Relaxed surfaces of Rb2HfW3O12 (R-3m)

Miller indices refer to the conventional cell with roughly a = 7.4 Å, c = 18.4 Å. A slab's termination, or an adsorbate's site, needn't be the most stable one. Unless it was free, the lattice is the bulk crystal's, which may come from another functional.

A (10-11) slab (2 Hf, 24 O, 4 Rb and 6 W atoms), relaxed in r2SCAN+rVV10 with the first 13 atoms held:
36
Lattice="7.2878 0 0 -3.6439 6.3985 0 0 0 27.821" pbc="T T F"
W 1.822 1.124 12.077
W 5.466 1.124 12.077
Hf 0 4.323 12.077
O 3.644 1.59 12.45
O -1.453 5.727 12.477
O 1.453 5.727 12.477
O 1.349 1.426 13.91
O 5.939 1.426 13.91
O 0 3.747 14.055
Rb 3.644 4.402 14.278
W 0 2.162 15.058
Rb 0 6.32 15.838
O 0 0.576 16.06
O 3.087 0.374 7.786
O 1.685 5.313 8.515
Rb 0.65 2.285 8.752
W 0.303 6.184 9.175
O -0.428 4.727 10.037
O 4.966 1.017 10.179
O 2.338 0.815 10.338
Rb 3.839 4.395 10.369
O -0.028 0.654 11.673
O 1.424 2.946 11.656
O -1.459 2.92 11.779
O -1.652 2.957 16.079
O 1.1 2.917 16.253
O 2.02 5.037 17.722
O 3.452 2.758 17.848
W 5.315 3.161 17.839
Hf 7.102 0.068 17.954
O -2.514 4.938 18.113
W 1.663 3.283 18.428
O -0.279 3.705 18.372
O 1.147 1.473 18.526
O 5.659 1.475 18.486
O 1.988 3.61 20.062

A (0001) slab (4 Hf, 48 O, 8 Rb and 12 W atoms), relaxed in r2SCAN+rVV10 with the first 18 atoms held:
72
Lattice="7.2878 0 0 0 12.6228 0 0 0 27.9855" pbc="T T F"
O 0 2.529 12.798
O 1.453 5.047 12.798
O 5.834 5.047 12.798
O 3.644 8.841 12.798
O 2.19 11.358 12.798
O 5.097 11.358 12.798
Rb 3.644 2.104 13.343
Rb 0 8.415 13.343
Hf 0 4.208 13.993
Hf 3.644 10.519 13.993
Rb 0 0 14.642
Rb 3.644 6.311 14.642
O 1.453 3.368 15.187
O 5.834 3.368 15.187
O 0 5.886 15.187
O 2.19 9.68 15.187
O 5.097 9.68 15.187
O 3.644 12.197 15.187
Hf 0 0.041 8.187
O 0 1.709 9.011
Rb 3.644 3.03 9.028
O 1.442 11.827 9.01
O 5.846 11.827 9.01
O 2.131 5.359 9.206
O 5.157 5.359 9.206
O 3.644 8.053 9.153
Rb 0 8.324 9.396
O 2.276 9.843 10.603
O 5.011 9.843 10.603
O 1.373 3.407 10.689
O 5.915 3.407 10.689
O 0 5.84 10.732
O 3.644 12.135 10.654
W 3.644 8.509 10.834
W 1.86 5.45 10.941
W 5.427 5.45 10.941
W 0 2.304 10.992
W 1.838 11.632 11.037
W 5.45 11.632 11.037
O 1.319 0.774 11.209
O 5.968 0.774 11.209
O 0 11.079 11.194
O 2.228 7.235 11.275
O 5.06 7.235 11.275
O 3.644 4.848 11.363
O 0 9.879 16.623
O 1.416 7.492 16.711
O 5.872 7.492 16.711
O 2.324 1.33 16.776
O 4.963 1.33 16.776
O 3.644 3.647 16.791
W 1.806 3.095 16.949
W 5.482 3.095 16.949
W 1.783 9.276 17.044
W 5.504 9.276 17.044
W 3.644 12.423 16.994
W 0 6.218 17.151
O 0 2.591 17.332
O 3.644 8.886 17.254
O 2.271 11.319 17.296
O 5.017 11.319 17.296
O 1.368 4.884 17.382
O 5.92 4.884 17.382
Rb 3.644 6.403 18.589
O 0 6.673 18.833
O 1.513 9.367 18.78
O 5.774 9.367 18.78
O 3.644 0.395 18.974
O 2.202 2.9 18.976
O 5.085 2.9 18.976
Rb 0 11.697 18.957
Hf 3.644 2.063 19.799

A (10-11) slab (2 Hf, 24 O, 4 Rb and 6 W atoms), relaxed in r2SCAN+rVV10 with the first 14 atoms held:
36
Lattice="7.2878 0 0 -3.6439 6.3985 0 0 0 26.3876" pbc="T T F"
O 0 0.658 11.704
O -1.453 2.919 11.678
O 1.453 2.919 11.678
W 1.822 1.124 12.077
W 5.466 1.124 12.077
Hf 0 4.323 12.077
O 3.644 1.59 12.45
O -1.453 5.727 12.477
O 1.453 5.727 12.477
O 1.349 1.426 13.91
O 5.939 1.426 13.91
O 0 3.747 14.055
Rb 3.644 4.402 14.278
W 0 2.162 15.058
O -1.439 5.624 8.036
O 1.359 5.84 7.963
O 3.566 1.73 8.34
Rb -0.86 2.562 8.526
W -0.074 6.376 8.857
Rb 3.212 4.483 9.62
O 0.054 4.915 10.189
O 2.282 0.793 10.371
O 5.015 0.807 10.367
Rb 3.644 0.063 15.004
O -1.413 3.077 16.293
O 1.416 3.078 16.292
O 0.002 0.681 16.373
O 3.646 2.875 17.98
W -1.773 3.298 18.035
W 1.774 3.3 18.034
Hf 0.003 0.213 18.24
O -2.3 5.06 18.379
O 2.306 5.06 18.378
O 0.002 3.84 18.539
O 1.399 1.66 18.796
O 5.894 1.66 18.797

A (21-31) slab (5 Hf, 60 O, 10 Rb and 15 W atoms), relaxed in r2SCAN+rVV10 with the first 32 atoms held:
90
Lattice="7.3633 0 0 -3.4561 15.96 0 0 0 27.6469" pbc="T T F"
O 2.09 9.409 11.737
O 0.501 1.003 12.215
O 3.185 0.927 12.341
O 5.664 6.984 12.306
Rb 2.022 6.362 12.451
O 3.335 11.628 12.602
O 0.651 11.752 12.68
W 2.029 13.023 12.761
O 3.406 14.293 12.841
O 0.723 14.417 12.92
Rb 5.492 3.723 13.07
O 1.85 3.102 13.216
O 4.329 9.158 13.181
O -0.35 9.082 13.306
O 5.424 0.676 13.785
Hf 0 0 13.943
W 3.682 0 13.943
W -1.728 7.98 13.943
O -1.517 15.284 14.102
O 4.258 6.878 14.58
O -0.422 6.802 14.706
O 2.057 12.858 14.671
Rb -1.585 12.237 14.816
O 3.185 1.543 14.967
O 0.501 1.667 15.045
W 1.878 2.937 15.126
O 3.256 4.208 15.206
O 0.572 4.332 15.285
Rb 1.885 9.598 15.435
O 0.723 15.033 15.546
O -1.757 8.976 15.581
O 3.406 14.957 15.671
O 2.207 0.489 7.067
O 2.588 12.301 7.846
O 0.782 2.785 8.06
O 3.679 2.718 8.164
W 2.201 1.697 8.275
O 5.987 4.091 8.681
O 4.762 6.472 8.799
Rb 1.985 8.389 8.821
Rb -2.068 12.304 8.804
O 1.934 5.025 8.873
O 0.35 13.509 8.853
Hf 3.978 4.588 9.251
W 1.58 12.339 9.268
W 0.268 4.316 9.393
O 0.586 10.841 9.649
O 1.955 0.932 9.918
O 3.277 10.904 9.988
O -0.208 5.796 10.267
O -0.554 8.317 10.329
W 5.442 7.116 10.456
Rb 5.488 0.058 10.605
O 4.145 8.346 10.6
O 3.024 3.2 10.713
O 0.379 3.196 10.792
O 2.234 13.233 10.76
O 4.487 5.339 10.959
O -1.781 10.631 11.314
Hf 0.147 10.06 11.632
W 3.786 10.194 11.564
W 1.924 2.06 11.669
O 1.883 6.612 16.135
Hf 3.83 5.973 16.34
W 0.173 5.827 16.399
O 5.739 5.298 16.515
O -0.386 10.439 16.738
W 2.034 14.225 16.702
O 1.762 2.679 17.029
O 0.651 13.05 17.237
O -0.241 7.546 17.332
Rb 6.137 2.401 17.415
O 4.496 7.613 17.5
W -1.511 8.882 17.454
Rb -1.451 15.252 17.509
O 3.288 13.13 17.658
O 0.684 4.917 17.838
O 4.296 10.129 17.812
O 1.876 15.466 17.889
O 3.293 5.206 18.219
Hf 0.018 11.451 18.302
W 2.459 3.61 18.551
O -1.773 12.348 18.6
O 1.959 11.059 18.656
W 3.803 11.648 18.733
O 3.798 2.524 18.789
O -0.786 9.553 19.016
Rb 2.04 7.895 19.111
O 1.559 3.508 20.013
O 3.83 11.606 20.443

A (11-20) slab (3 Hf, 36 O, 6 Rb and 9 W atoms), relaxed in r2SCAN+rVV10 with the first 24 atoms held:
54
Lattice="7.3633 0 0 0.1504 10.359 0 0 0 26.8317" pbc="T T F"
O 0.572 3.911 11.594
O 6.942 6.448 11.594
O 3.256 3.808 11.699
O 4.258 6.551 11.699
W 1.878 2.59 12.067
W 5.635 7.769 12.067
O 0.501 1.371 12.436
O 7.013 8.988 12.436
O 3.185 1.269 12.54
O 4.329 9.09 12.54
Hf 0 0 13.889
W 3.682 0 13.889
O 5.424 0.695 13.889
O 1.85 3.186 13.889
Rb 5.492 3.824 13.889
Rb 2.022 6.535 13.889
O 5.664 7.173 13.889
O 2.09 9.664 13.889
O 3.185 1.269 15.238
O 4.329 9.09 15.238
O 0.501 1.371 15.343
O 7.013 8.988 15.343
W 1.878 2.59 15.711
W 5.635 7.769 15.711
O 6.108 8.367 7.219
O 1.78 1.708 7.291
Rb 1.484 7.887 7.701
O 3.811 9.22 8.439
W 1.855 2.751 8.647
O 4.119 6.472 8.615
W 5.075 8.033 8.575
O 3.358 3.72 8.686
O 0.396 3.806 8.737
O 6.806 6.459 8.97
O 1.796 5.666 10.08
O 1.907 1.8 10.196
Hf 3.781 5.181 10.229
W 7.329 5.281 10.176
O 5.672 4.404 10.303
O 5.737 8.496 10.26
Rb 5.472 1.298 10.648
O 4.314 6.265 15.511
O 3.52 3.736 16.024
O 0.698 3.991 16.197
O 7.254 6.646 16.176
Rb 5.501 1.715 16.893
Rb 2.045 9.473 17.03
Hf 4.027 5.242 17.087
O 2.029 1.989 17.383
O 5.114 7.64 17.412
W 0.241 5.447 17.482
O 5.902 4.555 17.571
O 2.141 5.59 17.668
O 7.363 6.202 19.009
